Relaxed point defects in CdSiN2 (I-42d)

Each is one defect in a periodic cell, named by the atoms that it adds and removes. Nearby atoms may have rearranged, and its site needn't be the most stable one. Unless it was free, the lattice is the bulk crystal's, which may come from another functional.

Si in place of one N atom (Cd16N31Si17, charge +7), loosely relaxed in r2SCAN:
64
Lattice="-9.6025 0 0 0 -9.6025 0 -4.8012 -4.8012 8.1649" pbc="T T T"
Si -2.422 -7.156 0.017
Cd -4.704 -4.758 0.02
Si -2.352 -2.406 0.018
N -3.198 -8.376 0.993
N -6.444 -6.041 1.042
N -1.677 -5.964 1.015
N -7.877 -3.619 0.989
N -6.413 -1.167 0.978
N -3.089 -3.551 1.072
N -1.595 -1.178 1.147
Si -9.862 -9.827 1.661
Si -2.601 -9.553 2.046
Cd -4.787 -7.164 2.042
Si -7.157 -4.798 2.042
Cd -9.7 -6.937 2.138
Si -2.419 -4.801 2.075
Cd -9.537 -2.832 2.086
Cd -4.742 -2.451 2.056
Si -6.938 -9.88 2.252
N -8.551 -10.171 2.761
N -10.718 -8.88 2.872
N -3.639 -10.344 3.1
N -6.014 -8.811 3.109
N -3.618 -5.552 3.077
N -8.352 -5.534 3.073
N -5.965 -4.053 3.054
N -10.844 -4.114 3.166
Cd -11.994 -11.989 4.072
Si -4.789 -9.562 4.122
Cd -7.16 -7.129 4.133
Si -9.565 -4.819 4.117
Si -4.788 -4.793 4.101
Si -9.585 -9.521 4.166
Cd -12.042 -7.08 4.169
Cd -7.092 -2.549 4.223
N -10.324 -10.77 5.041
N -5.6 -10.749 5.085
N -8.785 -8.371 5.094
N -4.017 -8.372 5.1
N -10.283 -6.048 5.099
N -8.822 -3.573 5.071
N -5.521 -5.948 5.196
N -4.056 -3.59 5.163
Cd -11.832 -4.749 5.991
Si -9.54 -11.956 6.071
Si -4.798 -11.911 6.069
Cd -11.951 -9.482 6.052
Si -4.782 -7.214 6.133
Cd -7.282 -4.817 6.148
Cd -7.171 -9.542 6.187
Si -9.535 -7.202 6.162
N -10.768 -12.712 7.08
N -6.016 -12.668 7.115
N -13.207 -11.191 7.114
N -8.372 -11.218 7.111
N -13.099 -6.444 7.098
N -10.741 -7.961 7.161
N -5.934 -7.918 7.202
N -8.359 -6.439 7.204
Cd -4.655 -4.69 7.394
Si -11.799 -11.658 7.872
Cd -9.595 -14.37 8.113
Cd -4.808 -9.605 8.129
Si -11.941 -7.22 8.158

Si in place of one N atom (Cd16N31Si17, charge -1), loosely relaxed in r2SCAN:
64
Lattice="-9.6025 0 0 0 -9.6025 0 -4.8012 -4.8012 8.1649" pbc="T T T"
Cd -4.831 -9.591 0.031
Si -2.413 -2.414 0.001
Si -8.296 -8.405 1.017
N -3.123 -8.402 1.02
N -1.69 -5.961 0.994
N -6.4 -5.895 0.975
N -7.97 -3.601 1.018
N -3.157 -3.603 1.016
N -6.401 -1.306 1.064
N -1.693 -1.242 1.05
Cd -4.832 -7.214 2.009
Si -7.192 -4.767 2.048
Si -2.416 -4.789 2.039
Si -2.395 -9.615 2.067
Cd -9.586 -2.374 2.05
Cd -4.759 -2.44 2.073
Si -7.141 -9.788 2.185
Cd -9.795 -7.054 2.215
N -3.587 -10.392 3.066
N -5.943 -8.904 3.083
N -3.606 -5.558 3.053
N -8.369 -5.455 3.119
N -5.979 -4.057 3.074
N -10.81 -4.046 3.061
N -8.352 -10.487 3.231
N -10.862 -8.908 3.171
Cd -7.239 -7.242 3.957
Cd -11.977 -12.005 4.123
Si -9.587 -9.622 4.113
Si -4.757 -9.631 4.086
Cd -2.427 -7.162 4.122
Si -9.604 -4.761 4.104
Si -4.792 -4.816 4.089
Cd -7.15 -2.497 4.182
N -10.341 -10.804 5.128
N -5.542 -10.802 5.079
N -8.844 -8.392 5.108
N -4.054 -8.406 5.067
N -10.356 -5.977 5.111
N -5.556 -6.028 5.089
N -8.858 -3.599 5.138
N -4.042 -3.613 5.101
Cd -11.95 -9.504 6.026
Si -9.559 -11.975 6.12
Si -4.788 -11.986 6.093
Cd -7.176 -9.601 6.086
Si -9.594 -7.186 6.116
Si -4.803 -7.243 6.098
Cd -7.226 -4.84 6.081
Cd -12.038 -4.761 6.249
N -6.057 -12.703 7.037
N -13.154 -11.118 6.973
N -10.743 -12.7 7.123
N -8.385 -11.217 7.14
N -6.007 -7.958 7.144
N -10.777 -7.944 7.134
N -13.173 -6.547 7.084
N -8.406 -6.443 7.15
Si -11.939 -11.819 8.021
Cd -4.994 -4.952 7.994
Si -7.191 -11.993 8.14
Cd -9.56 -9.566 8.128
Cd -14.388 -9.63 8.155
Si -11.994 -7.237 8.156

Si in place of one N atom (Cd16N31Si17, charge +2, atomic moments summing to 0.6 μB), loosely relaxed in r2SCAN:
64
Lattice="-9.6025 0 0 0 -9.6025 0 -4.8012 -4.8012 8.1649" pbc="T T T"
Cd -4.752 -9.589 0.011
Si -7.869 -8.955 0.652
N -6.434 -5.991 0.949
N -6.745 -0.881 0.942
N -3.108 -8.408 1.02
N -1.596 -6.03 1.008
N -3.128 -3.654 0.983
N -7.936 -3.537 1.032
N -1.673 -1.273 1.064
Si -2.38 -9.624 2.043
Cd -4.807 -7.219 2.019
Si -7.187 -4.792 1.984
Si -2.373 -4.836 2.018
Cd -9.607 -7.252 2.089
Cd -4.686 -2.457 2.082
Cd -9.589 -2.385 2.087
Si -7.191 -9.719 2.514
N -3.601 -10.368 3.04
N -8.385 -5.57 2.995
N -3.581 -5.585 3.031
N -10.796 -4.063 3.038
N -5.955 -4.066 2.988
N -10.762 -8.909 3.071
N -5.949 -8.828 3.21
N -8.381 -10.526 3.366
Cd -11.971 -7.203 4.044
Si -9.59 -4.811 4.033
Si -4.768 -4.823 4.045
Si -4.724 -9.621 4.136
Cd -7.237 -7.17 4.117
Cd -11.956 -2.402 4.087
Si -9.619 -9.626 4.184
Cd -7.08 -2.553 4.189
N -8.834 -3.617 5.044
N -5.517 -10.808 5.101
N -3.981 -8.401 5.093
N -10.322 -6.008 5.068
N -5.551 -6.001 5.069
N -4.036 -3.603 5.055
N -10.401 -10.794 5.173
N -8.865 -8.401 5.158
Cd -11.976 -4.798 6.01
Si -9.524 -12 6.07
Si -4.763 -12.005 6.087
Cd -7.163 -9.613 6.114
Cd -11.953 -9.479 6.142
Si -9.596 -7.169 6.143
Si -4.797 -7.227 6.062
Cd -7.264 -4.833 6.052
N -10.7 -12.771 7.057
N -6.002 -12.743 7.078
N -8.354 -11.256 7.114
N -13.176 -11.174 7.055
N -5.988 -7.944 7.111
N -13.206 -6.457 7.054
N -10.77 -7.849 7.236
N -8.39 -6.435 7.168
Si -11.872 -11.855 7.917
Cd -5.133 -4.979 7.9
Si -7.171 -12.004 8.147
Cd -9.553 -9.599 8.116
Si -12.064 -7.147 8.143
Cd -14.394 -9.584 8.162
Si -7.194 -7.242 8.157

Si in place of one N atom (Cd16N31Si17, charge +4, atomic moments summing to 0.6 μB), loosely relaxed in r2SCAN:
64
Lattice="-9.6025 0 0 0 -9.6025 0 -4.8012 -4.8012 8.1649" pbc="T T T"
Cd -4.72 -4.758 0.016
Si -2.32 -2.374 0.044
N -3.164 -8.387 1.021
N -6.419 -5.99 1.004
N -1.628 -6.006 1.02
N -7.896 -3.601 0.956
N -6.48 -1.139 0.997
N -3.064 -3.561 1.06
N -1.565 -1.164 1.213
Si -9.797 -9.745 1.745
Cd -9.442 -7.065 1.843
Cd -4.794 -7.167 2.044
Si -7.153 -4.776 2.013
Cd -4.785 -2.418 2.009
Si -7.109 -9.626 2.083
Si -2.588 -9.574 2.091
Si -2.385 -4.817 2.056
Cd -9.535 -2.778 2.076
N -8.551 -10.263 2.926
N -10.755 -8.927 3.001
N -8.361 -5.53 3.023
N -5.973 -4.023 3.03
N -3.681 -10.36 3.089
N -6.036 -8.803 3.087
N -3.6 -5.55 3.055
N -10.829 -4.112 3.153
Cd -2.4 -11.984 4.076
Si -4.831 -9.561 4.101
Cd -11.972 -7.132 4.091
Cd -7.196 -7.144 4.11
Si -9.554 -4.835 4.098
Si -4.791 -4.785 4.068
Si -9.602 -9.567 4.248
Cd -7.149 -2.464 4.162
N -10.366 -10.794 5.131
N -5.603 -10.743 5.094
N -4.019 -8.376 5.07
N -10.26 -6.051 5.101
N -5.541 -5.97 5.102
N -8.837 -3.585 5.082
N -4.056 -3.575 5.103
N -8.791 -8.391 5.151
Cd -11.863 -4.774 5.96
Si -9.566 -11.99 6.123
Si -4.829 -11.942 6.061
Cd -11.992 -9.508 6.131
Si -4.763 -7.17 6.091
Cd -7.204 -4.803 6.134
Cd -7.169 -9.562 6.213
Si -9.526 -7.189 6.188
N -13.102 -6.428 7.037
N -10.786 -12.767 7.118
N -6.042 -12.69 7.057
N -13.206 -11.239 7.122
N -8.405 -11.231 7.16
N -10.731 -7.933 7.185
N -5.926 -7.879 7.179
N -8.335 -6.415 7.221
Cd -4.514 -4.584 7.603
Si -11.89 -11.848 8.03
Cd -9.596 -14.382 8.15
Cd -4.805 -9.584 8.087
Si -11.971 -7.172 8.126
Si -7.197 -11.987 8.157

Si in place of one N atom (Cd16N31Si17, charge +6, atomic moments summing to 0.6 μB), loosely relaxed in r2SCAN:
64
Lattice="-9.6025 0 0 0 -9.6025 0 -4.8012 -4.8012 8.1649" pbc="T T T"
Cd -4.701 -4.748 0.024
Si -2.325 -2.379 0.032
N -3.173 -8.377 1.003
N -6.462 -6.044 1.034
N -1.665 -5.969 1.006
N -7.896 -3.618 0.976
N -6.452 -1.164 0.982
N -3.064 -3.537 1.077
N -1.539 -1.139 1.166
Si -9.793 -9.748 1.683
Cd -4.788 -7.168 2.029
Si -7.167 -4.791 2.031
Cd -4.75 -2.446 2.039
Si -2.581 -9.558 2.063
Cd -9.646 -6.964 2.066
Si -2.404 -4.8 2.068
Cd -9.554 -2.795 2.068
Si -6.982 -9.883 2.258
N -8.556 -10.235 2.857
N -10.718 -8.898 2.934
N -5.968 -4.046 3.034
N -3.647 -10.351 3.089
N -6.029 -8.815 3.085
N -3.614 -5.551 3.058
N -8.357 -5.534 3.064
N -10.833 -4.116 3.164
Cd -2.397 -11.993 4.072
Si -4.801 -9.563 4.101
Cd -12.019 -7.096 4.137
Cd -7.175 -7.144 4.125
Si -9.561 -4.826 4.119
Si -4.793 -4.797 4.082
Si -9.591 -9.546 4.217
Cd -7.115 -2.551 4.221
N -10.354 -10.783 5.087
N -5.603 -10.749 5.068
N -8.784 -8.382 5.128
N -4.027 -8.372 5.075
N -10.272 -6.054 5.107
N -5.536 -5.964 5.145
N -8.834 -3.583 5.091
N -4.059 -3.588 5.133
Si -4.815 -11.923 6.05
Cd -11.848 -4.768 5.979
Si -9.553 -11.969 6.096
Cd -11.971 -9.465 6.06
Si -4.776 -7.194 6.11
Cd -7.163 -9.553 6.2
Si -9.527 -7.198 6.183
Cd -7.242 -4.819 6.152
N -10.784 -12.738 7.097
N -6.036 -12.663 7.074
N -13.218 -11.2 7.101
N -8.399 -11.215 7.138
N -13.099 -6.448 7.063
N -10.732 -7.957 7.179
N -5.931 -7.899 7.188
N -8.348 -6.422 7.223
Cd -4.59 -4.638 7.464
Si -11.817 -11.67 7.87
Cd -9.598 -14.372 8.143
Cd -4.81 -9.593 8.111
Si -11.964 -7.214 8.137
Si -7.215 -11.962 8.164

Si in place of one Cd atom (Cd15N32Si17, charge +2), loosely relaxed in r2SCAN:
64
Lattice="-9.6025 0 0 0 -9.6025 0 -4.8012 -4.8012 8.1649" pbc="T T T"
Si -0.019 -9.598 0.007
Si -2.356 -7.256 0.048
Cd -4.823 -4.795 0.004
Si -7.286 -2.334 0.05
Cd -4.823 -9.597 0.058
N -8.248 -8.629 0.856
N -1.396 -0.961 0.858
N -6.558 -6.085 1.023
N -1.627 -5.996 0.994
N -8.018 -3.594 0.993
N -3.089 -3.505 1.019
N -3.151 -8.394 1.058
N -6.494 -1.196 1.061
Cd -4.838 -7.198 2.026
Si -7.257 -4.815 2.012
Si -2.39 -4.777 2.01
Cd -4.806 -2.389 2.024
Si -7.286 -9.657 2.069
Si -2.361 -9.539 2.068
Cd -9.631 -7.176 2.102
Cd -9.615 -2.411 2.099
N -3.581 -10.334 3.043
N -6.064 -8.857 3.04
N -3.618 -5.538 2.99
N -6.025 -4.051 2.986
N -8.449 -10.363 3.128
N -10.803 -8.826 3.127
N -8.431 -5.555 3.068
N -10.816 -4.032 3.063
Si -4.821 -4.793 4.01
Cd -11.999 -11.977 4.096
Si -4.823 -9.594 4.085
Cd -7.248 -7.214 4.099
Cd -2.442 -7.17 4.075
Si -9.623 -4.793 4.086
Cd -7.205 -2.419 4.074
Si -9.625 -9.595 4.162
N -5.592 -5.969 5.044
N -4.057 -3.615 5.045
N -5.562 -10.834 5.129
N -4.085 -8.354 5.129
N -10.387 -5.988 5.104
N -8.864 -3.603 5.108
N -10.368 -10.8 5.182
N -8.882 -8.393 5.184
Si -4.765 -12.057 6.102
Cd -12.029 -9.579 6.144
Cd -7.221 -9.611 6.148
Si -4.884 -7.135 6.102
Cd -12.007 -4.787 6.069
Cd -7.241 -4.802 6.073
Si -9.607 -12.03 6.161
Si -9.645 -7.164 6.16
N -13.223 -11.265 7.11
N -8.334 -11.332 7.15
N -6.025 -7.926 7.113
N -10.825 -12.794 7.18
N -10.915 -7.861 7.151
N -8.425 -6.4 7.177
N -5.783 -13.024 7.32
N -13.459 -6.171 7.311
Si -12.082 -12.056 8.121
Cd -4.823 -9.597 8.116
Si -7.163 -7.131 8.121

One Cd vacancy (Cd31N64Si32, charge -2), relaxed in r2SCAN:
127
Lattice="0 -9.6025 -8.1649 -9.6025 0 -8.1649 9.6025 0 -8.1649" pbc="T T T"
N -1.215 -8.87 -21.442
Si 4.824 -9.601 -20.388
N -4.048 -8.393 -19.397
N 0.746 -8.404 -19.399
N -0.751 -6.017 -19.405
Cd 2.401 -9.6 -18.391
Si 0 -7.206 -18.378
Si 4.796 -7.205 -18.37
Cd -2.393 -4.808 -18.379
Si 0.015 -2.408 -18.339
Cd -7.367 -9.587 -18.164
N -1.199 -7.955 -17.353
N 3.588 -7.954 -17.353
N -5.995 -7.936 -17.358
N -3.59 -6.458 -17.36
N 1.194 -6.454 -17.349
N -1.217 -3.171 -17.349
Cd -4.807 -9.599 -16.347
Si -7.185 -7.19 -16.317
Si -2.399 -7.206 -16.33
Si 2.395 -7.202 -16.328
Cd 0.002 -4.794 -16.313
Cd 4.801 -4.801 -16.316
Si -2.417 -2.41 -16.317
N -7.864 -8.378 -15.312
N -3.148 -8.408 -15.31
N 1.646 -8.403 -15.305
N 6.432 -8.386 -15.31
N -6.425 -5.965 -15.32
N -1.649 -6.012 -15.306
N 3.144 -6.01 -15.3
N -3.178 -3.636 -15.32
N 1.665 -3.608 -15.301
N -1.739 -1.223 -15.311
Cd 0.015 -2.234 -14.496
Si -7.195 -9.586 -14.32
Si -2.396 -9.601 -14.28
Cd -4.802 -7.203 -14.276
Cd -0.002 -7.201 -14.269
Cd 4.794 -7.209 -14.281
Si -2.398 -4.805 -14.287
Si 2.401 -4.804 -14.282
Si 7.202 -4.797 -14.282
Cd -4.8 -2.398 -14.276
N -5.978 -8.866 -13.257
N -1.196 -8.855 -13.26
N 3.586 -8.85 -13.255
N -8.427 -5.571 -13.318
N -3.591 -5.557 -13.253
N 1.208 -5.554 -13.262
N 5.997 -5.548 -13.268
N 3.605 -4.054 -13.268
N -6.012 -4.043 -13.253
N -1.175 -4.03 -13.318
N -3.625 -0.735 -13.256
N 1.215 -0.731 -13.277
Cd -7.226 -7.205 -12.304
Cd 7.216 -7.21 -12.283
Si -0.001 -4.777 -12.27
Cd -2.377 -2.396 -12.304
Cd 2.386 -2.391 -12.283
Si 0 0.001 -12.267
Cd -2.397 -7.225 -12.19
Cd 2.391 -7.215 -12.212
Si -4.801 -4.8 -12.246
Si 4.801 -4.8 -12.247
Cd -7.206 -2.376 -12.19
Cd 7.211 -2.385 -12.212
Si -4.824 0 -12.223
N -4.031 -8.426 -11.177
N 0.732 -8.386 -11.217
N -5.558 -6.012 -11.24
N -0.735 -5.977 -11.238
N 4.055 -5.998 -11.227
N -8.868 -3.623 -11.238
N -4.044 -3.589 -11.24
N 0.752 -3.584 -11.24
N 5.548 -3.603 -11.227
N -5.571 -1.175 -11.176
N -0.746 -1.196 -11.234
N 4.048 -1.208 -11.233
Si -0.015 -7.194 -10.173
Si 4.805 -7.201 -10.211
Cd -7.204 -4.798 -10.219
Cd -2.398 -4.802 -10.219
Cd 2.393 -4.793 -10.214
Si -4.797 -2.396 -10.205
Si 0 -2.395 -10.213
Si 4.797 -2.4 -10.212
Cd -2.401 0 -10.226
Cd 7.367 -0.014 -10
N -1.225 -7.863 -9.184
N -3.636 -6.425 -9.174
N 1.217 -6.43 -9.184
N -5.966 -3.177 -9.174
N -1.194 -3.147 -9.184
N 3.591 -3.143 -9.194
N -8.378 -1.739 -9.185
N 5.995 -1.664 -9.194
N -3.587 -1.647 -9.188
N 1.2 -1.645 -9.189
Si -2.411 -7.185 -8.176
Cd 4.801 -4.801 -8.179
Si -7.191 -2.416 -8.176
Si -2.395 -2.398 -8.163
Si 2.399 -2.394 -8.165
Cd 0 0.001 -8.165
Cd 4.807 -0.002 -8.182
Cd -0.003 -4.807 -8.147
N -1.665 -5.993 -7.136
N -3.144 -3.591 -7.135
N 1.649 -3.588 -7.141
N -6.432 -1.215 -7.145
N -1.646 -1.197 -7.14
N 3.148 -1.192 -7.145
Cd -0.015 -7.367 -6.331
Si 7.194 -0.015 -6.154
Si 2.398 -4.796 -6.122
Cd -4.794 -2.392 -6.117
Cd 0.002 -2.4 -6.104
Si 2.396 0.001 -6.115
N -1.207 -4.047 -5.097
N -3.586 -0.751 -5.09
N 1.196 -0.746 -5.094
Si 0.001 -4.823 -4.105
Si 0 0.001 -4.061
N -0.732 -1.215 -3.053
